Relaxed structures from a DFT study of these cases:
- an inhibitor layer of 1-hexene (bound by BuCHCH2 → C6H11* + ½ H2) on bare Ru(0001)
- a full inhibitor layer of 1-hexene (bound by BuCHCH2 → C6H11* + ½ H2) on bare Ru(0001)

They can include metastable forms and reference structures, such as a clean host or a free molecule. Learned potentials proposed many of the starting structures, and made any amorphous part.

A slab (C42H77Ru100), relaxed in r2SCAN+rVV10 with the first 50 atoms held:
219
Lattice="13.485 0 0 -6.7425 11.6784 0 0 0 27.5" pbc="T T F"
Ru 0 1.557 6
Ru 2.697 1.557 6
Ru 5.394 1.557 6
Ru 8.091 1.557 6
Ru 10.788 1.557 6
Ru -1.349 3.893 6
Ru 1.348 3.893 6
Ru 4.045 3.893 6
Ru 6.742 3.893 6
Ru 9.439 3.893 6
Ru -2.697 6.229 6
Ru 0 6.229 6
Ru 2.697 6.229 6
Ru 5.394 6.229 6
Ru 8.091 6.229 6
Ru -4.046 8.564 6
Ru -1.349 8.564 6
Ru 1.348 8.564 6
Ru 4.045 8.564 6
Ru 6.742 8.564 6
Ru -5.394 10.9 6
Ru -2.697 10.9 6
Ru 0 10.9 6
Ru 2.697 10.9 6
Ru 5.394 10.9 6
Ru 1.348 0.779 8.126
Ru 4.045 0.779 8.126
Ru 6.742 0.779 8.126
Ru 9.439 0.779 8.126
Ru 12.136 0.779 8.126
Ru 0 3.114 8.126
Ru 2.697 3.114 8.126
Ru 5.394 3.114 8.126
Ru 8.091 3.114 8.126
Ru 10.788 3.114 8.126
Ru -1.349 5.45 8.126
Ru 1.348 5.45 8.126
Ru 4.045 5.45 8.126
Ru 6.742 5.45 8.126
Ru 9.439 5.45 8.126
Ru -2.697 7.786 8.126
Ru 0 7.786 8.126
Ru 2.697 7.786 8.126
Ru 5.394 7.786 8.126
Ru 8.091 7.786 8.126
Ru -4.046 10.121 8.126
Ru -1.349 10.121 8.126
Ru 1.348 10.121 8.126
Ru 4.045 10.121 8.126
Ru 6.742 10.121 8.126
Ru 2.712 1.559 10.202
Ru 5.382 1.557 10.231
Ru -1.35 3.884 10.243
Ru 1.332 3.889 10.243
Ru 6.736 3.889 10.247
Ru -2.7 6.225 10.184
Ru 2.704 6.225 10.191
Ru -4.025 8.562 10.233
Ru -1.353 8.551 10.25
Ru -5.39 10.911 10.239
Ru -2.703 10.919 10.234
Ru 2.698 10.911 10.237
Ru -0.004 1.551 10.264
Ru 8.082 1.55 10.274
Ru 10.776 1.556 10.253
Ru 4.052 3.902 10.271
Ru 9.43 3.898 10.254
Ru 0.011 6.237 10.26
Ru 5.38 6.231 10.251
Ru 8.119 6.233 10.262
Ru 1.36 8.556 10.27
Ru 4.03 8.556 10.252
Ru 6.739 8.573 10.258
Ru 0.001 10.913 10.26
Ru 5.388 10.904 10.256
Ru 6.753 0.793 12.329
Ru 9.429 0.822 12.304
Ru 0.005 3.141 12.285
Ru 2.647 3.094 12.264
Ru 8.113 3.122 12.296
Ru 10.757 3.081 12.29
Ru -1.343 5.425 12.3
Ru 4.021 5.445 12.325
Ru 6.751 5.444 12.302
Ru -0.005 7.784 12.29
Ru 8.029 7.773 12.311
Ru -1.353 10.093 12.294
Ru 4.022 10.128 12.315
Ru 6.742 10.156 12.298
Ru 1.353 0.775 12.352
Ru 3.981 0.789 12.37
Ru 12.127 0.812 12.395
Ru 5.395 3.145 12.362
Ru 1.313 5.432 12.36
Ru 9.439 5.419 12.382
Ru 5.429 7.797 12.368
Ru -4.031 10.114 12.371
Ru 1.336 10.126 12.373
Ru -2.689 7.829 12.473
Ru 2.688 7.835 12.484
C 5.25 1.546 13.766
C -2.682 6.255 13.761
C 2.624 6.258 13.778
C 6.867 7.141 13.848
C 0.131 0.193 13.857
C -2.754 9.281 13.878
C 2.623 9.278 13.886
H 6.193 0.919 14.103
H 3.612 5.695 14.116
H -1.632 5.753 14.063
H 6.876 6.032 14.173
H -1.79 9.84 14.194
H 3.587 9.833 14.205
H 6.865 10.794 14.235
C 5.166 2.74 14.543
C 1.499 5.816 14.532
C 12.732 1.017 14.592
C 9.789 5.69 14.58
C 5.947 7.866 14.628
C -3.874 9.726 14.612
C 1.495 9.735 14.605
H -0.467 2.068 14.697
H 4.166 3.07 14.828
H 0.785 6.589 14.829
H 6.128 8.931 14.76
H -4.662 8.995 14.793
H 0.706 9.01 14.813
H 9.019 6.366 14.949
H 2.127 3.823 15.01
H 10.768 3.823 14.955
H 7.171 2.616 15.264
H 6.481 4.223 15.354
H -2.911 11.441 15.426
H 2.483 11.453 15.375
H 0.743 11.588 15.355
C 6.248 3.163 15.505
H 0.498 4.216 15.52
C 10.107 4.529 15.483
C 1.516 4.623 15.452
H 4.808 11.18 15.544
H -4.656 11.506 15.509
H 5.143 6.157 15.624
C -3.8 10.833 15.623
C 1.561 10.891 15.565
H 9.194 3.972 15.723
C 11.95 0.498 15.767
C 5.181 7.246 15.756
H 4.144 7.602 15.769
H 11.091 1.15 15.965
H -1.819 5.605 16.511
H -2.496 8.597 16.584
H 4.657 1.188 16.743
C -2.693 4.992 16.772
H 3.055 5.318 16.791
H 6.888 11.352 16.829
C 2.025 4.945 16.856
C 12.853 0.428 17.004
H 6.359 0.86 16.98
C 5.864 2.947 16.973
H 6.928 7.358 17.02
H 2.193 8.445 16.952
C -3.768 10.27 17.049
C 1.472 10.473 17.036
H -0.098 1.382 17.114
H -1.552 3.207 17.09
C 5.856 7.584 17.089
H 4.998 3.58 17.214
H 3.455 9.639 17.157
H -4.677 9.676 17.222
H -1.647 10.017 17.163
C 5.536 1.5 17.315
H 10.115 5.652 17.329
H 1.431 5.765 17.282
H 5.786 8.667 17.26
C -2.543 9.406 17.323
H 0.45 10.138 17.254
H 2.577 2.928 17.366
C 2.437 9.379 17.471
H 6.687 3.298 17.608
C 11.237 3.836 17.658
H 1.635 11.364 17.657
H 0.944 3.364 17.826
C 1.973 3.741 17.79
H -3.802 11.1 17.766
H 10.372 3.2 17.885
H 5.451 5.768 18.155
H 4.165 6.95 18.249
H 4.857 10.835 18.205
C 12.125 0.112 18.303
C 5.255 6.839 18.272
H 11.352 0.87 18.478
H -0.726 4.936 18.739
C -2.529 8.815 18.725
C 5.287 1.28 18.799
C -1.589 4.299 18.95
H -3.398 8.17 18.882
H -1.635 8.212 18.899
H 5.073 0.232 19.018
C 2.383 9.173 18.979
H 4.439 1.875 19.146
C 2.448 4.069 19.198
H 3.489 4.405 19.193
H 3.049 8.379 19.316
H 1.369 8.914 19.295
H 7.096 10.962 19.343
H 6.158 1.573 19.392
C 13.077 0.055 19.49
H -2.56 9.597 19.488
H 2.664 10.09 19.506
H 0.114 1.008 19.615
H -1.24 3.456 19.551
H -2.286 4.88 19.559
H 1.847 4.871 19.634
C 5.799 7.328 19.606
H 6.885 7.213 19.651
H 5.575 8.388 19.752
H 2.379 3.204 19.861
H 5.371 6.777 20.446
H 5.81 11.514 20.422

A slab (C36H66Ru100), relaxed in r2SCAN+rVV10 with the first 50 atoms held:
202
Lattice="13.485 0 0 -6.7425 11.6784 0 0 0 27.5" pbc="T T F"
Ru 0 1.557 6
Ru 2.697 1.557 6
Ru 5.394 1.557 6
Ru 8.091 1.557 6
Ru 10.788 1.557 6
Ru -1.349 3.893 6
Ru 1.348 3.893 6
Ru 4.045 3.893 6
Ru 6.742 3.893 6
Ru 9.439 3.893 6
Ru -2.697 6.229 6
Ru 0 6.229 6
Ru 2.697 6.229 6
Ru 5.394 6.229 6
Ru 8.091 6.229 6
Ru -4.046 8.564 6
Ru -1.349 8.564 6
Ru 1.348 8.564 6
Ru 4.045 8.564 6
Ru 6.742 8.564 6
Ru -5.394 10.9 6
Ru -2.697 10.9 6
Ru 0 10.9 6
Ru 2.697 10.9 6
Ru 5.394 10.9 6
Ru 1.348 0.779 8.126
Ru 4.045 0.779 8.126
Ru 6.742 0.779 8.126
Ru 9.439 0.779 8.126
Ru 12.136 0.779 8.126
Ru 0 3.114 8.126
Ru 2.697 3.114 8.126
Ru 5.394 3.114 8.126
Ru 8.091 3.114 8.126
Ru 10.788 3.114 8.126
Ru -1.349 5.45 8.126
Ru 1.348 5.45 8.126
Ru 4.045 5.45 8.126
Ru 6.742 5.45 8.126
Ru 9.439 5.45 8.126
Ru -2.697 7.786 8.126
Ru 0 7.786 8.126
Ru 2.697 7.786 8.126
Ru 5.394 7.786 8.126
Ru 8.091 7.786 8.126
Ru -4.046 10.121 8.126
Ru -1.349 10.121 8.126
Ru 1.348 10.121 8.126
Ru 4.045 10.121 8.126
Ru 6.742 10.121 8.126
Ru 2.713 1.556 10.205
Ru 5.384 1.555 10.228
Ru -1.35 3.889 10.246
Ru 1.335 3.891 10.247
Ru 6.742 3.899 10.232
Ru -2.7 6.222 10.185
Ru 2.7 6.222 10.188
Ru -1.353 8.551 10.246
Ru 4.042 8.552 10.245
Ru -5.394 10.911 10.24
Ru -2.705 10.915 10.236
Ru 2.7 10.909 10.232
Ru -0.002 1.549 10.266
Ru 8.081 1.548 10.271
Ru 10.775 1.554 10.25
Ru 4.053 3.904 10.273
Ru 9.432 3.901 10.257
Ru 0.01 6.232 10.266
Ru 5.39 6.231 10.258
Ru 8.104 6.227 10.278
Ru -4.037 8.555 10.257
Ru 1.362 8.562 10.262
Ru 6.74 8.578 10.26
Ru 0.002 10.913 10.258
Ru 5.397 10.904 10.258
Ru 6.761 0.793 12.334
Ru 9.428 0.822 12.301
Ru 0.006 3.139 12.29
Ru 2.647 3.088 12.268
Ru 8.115 3.124 12.296
Ru 10.758 3.082 12.29
Ru -1.351 5.425 12.314
Ru 4.056 5.455 12.337
Ru 6.727 5.465 12.297
Ru 0.005 7.784 12.284
Ru 5.461 7.779 12.297
Ru 8.028 7.782 12.293
Ru -1.347 10.094 12.293
Ru 4.037 10.108 12.319
Ru 6.732 10.121 12.326
Ru 1.35 0.767 12.361
Ru 3.995 0.792 12.373
Ru 12.133 0.822 12.384
Ru 5.402 3.151 12.353
Ru 1.322 5.432 12.368
Ru 9.403 5.433 12.387
Ru -4.027 10.12 12.375
Ru 1.335 10.123 12.375
Ru -2.685 7.838 12.465
Ru 2.708 7.829 12.465
C 5.278 1.555 13.768
C -2.71 6.274 13.755
C 2.654 6.261 13.779
C 0.11 0.173 13.855
C -2.74 9.284 13.874
C 2.631 9.265 13.868
H 6.233 0.947 14.118
H 3.648 5.723 14.138
H -1.677 5.752 14.078
H -1.776 9.85 14.187
H 3.563 9.834 14.23
H 6.792 10.777 14.249
C 5.163 2.763 14.521
C 1.523 5.83 14.531
C 12.728 1.056 14.551
C 9.732 5.774 14.579
C 1.461 9.619 14.577
C -3.854 9.726 14.616
H -0.405 2.088 14.657
H 0.718 8.826 14.71
H 4.153 3.062 14.803
H 0.811 6.606 14.822
H -4.642 8.993 14.803
H 8.978 6.485 14.916
H 2.149 3.843 15.039
H 10.625 3.883 15.034
H 7.189 2.799 15.198
H 6.37 4.351 15.276
H -2.952 11.502 15.367
C 6.232 3.276 15.453
H 0.52 4.246 15.539
C 10.012 4.646 15.537
C 1.539 4.651 15.467
H 4.686 11.313 15.485
H 2.235 11.376 15.508
C -3.778 10.83 15.63
H -4.687 11.439 15.588
C 11.863 0.616 15.698
C 1.449 10.631 15.682
H 0.498 11.173 15.679
H 11.027 1.315 15.82
H 9.079 4.152 15.829
H 2.739 8.199 16.438
H -1.834 5.697 16.459
H -2.223 8.707 16.494
H 5.082 1.079 16.682
C -2.732 5.151 16.779
H 3.072 5.372 16.803
H 3.748 9.577 16.797
C 5.894 3.053 16.93
C 2.043 4.995 16.869
H 6.682 11.427 16.901
C 12.684 0.554 16.992
C 1.638 9.95 17.048
H -1.449 10.187 17.032
C -3.592 10.275 17.049
H 6.777 1.11 17.128
H -0.222 1.48 17.096
C 2.856 9.036 17.135
H -1.695 3.321 17.183
H 4.938 3.545 17.153
C -2.288 9.51 17.238
C 5.81 1.585 17.326
H 1.444 5.819 17.279
H -3.358 5.882 17.307
H 0.743 9.357 17.276
H -4.437 9.616 17.29
H 2.58 2.979 17.394
H 6.647 3.555 17.55
C -2.325 4.034 17.728
C 1.985 3.801 17.814
H 1.7 10.723 17.823
H -3.636 11.106 17.764
H 0.953 3.433 17.858
H 10.268 3.476 18.037
H 4.502 11.114 18.135
C 11.848 0.341 18.247
H 11.14 1.171 18.351
C 3.08 8.502 18.543
H 3.942 7.833 18.588
C -2.147 8.916 18.633
H -0.689 5.104 18.663
H -1.206 8.372 18.747
C 5.427 1.386 18.785
H -2.96 8.215 18.838
H 2.207 7.943 18.89
H 5.397 0.327 19.049
H 4.442 1.811 18.991
C -1.581 4.544 18.955
C 2.469 4.135 19.217
H 3.513 4.461 19.207
H 3.25 9.316 19.253
H -2.18 9.691 19.402
H 6.645 11.057 19.433
C 12.709 0.233 19.498
H 6.142 1.876 19.451
H -2.211 5.214 19.545
H -0.164 1.13 19.628
H -1.262 3.725 19.604
H 1.876 4.945 19.65
H 2.395 3.275 19.886
H 12.104 0.11 20.398
